Relaxed crystal structures

CaAs (P-62m), relaxed in r2SCANh:
{"group": "P-62m", "cell": {"a": 7.846, "c": 5.943}, "sites": [["Ca", "3f", 0.3137, 0, 0], ["Ca", "3g", 0.6481, 0, 0.5], ["As", "2e", 0, 0, 0.2913], ["As", "4h", "1/3", "2/3", 0.2129]]}

BaAs (P-62m), relaxed in r2SCAN:
{"group": "P-62m", "cell": {"a": 8.754, "c": 6.577}, "sites": [["Ba", "3f", 0.3072, 0, 0], ["Ba", "3g", 0.6431, 0, 0.5], ["As", "2e", 0, 0, 0.3114], ["As", "4h", "1/3", "2/3", 0.1942]]}

MgAs (Pbca), relaxed in r2SCAN:
{"group": "Pbca", "cell": {"a": 5.8, "b": 7.849, "c": 7.895}, "sites": [["Mg", "8c", 0.4711, 0.1317, 0.8571], ["As", "8c", 0.1488, 0.0635, 0.0938]]}

SrAs (Immm), relaxed in r2SCAN:
{"group": "Immm", "cell": {"a": 4.655, "b": 8.28, "c": 6.803}, "sites": [["Sr", "4g", 0, 0.2776, 0], ["As", "4i", 0, 0, 0.3169]]}

KAs (P212121), relaxed in r2SCAN:
{"group": "P2_12_12_1", "cell": {"a": 6.7, "b": 6.442, "c": 11.626}, "sites": [["K", "4a", 0.401, 0.9195, 0.0365], ["K", "4a", 0.1431, 0.6529, 0.3322], ["As", "4a", 0.3148, 0.1584, 0.2823], ["As", "4a", 0.4291, 0.4207, 0.1377]]}
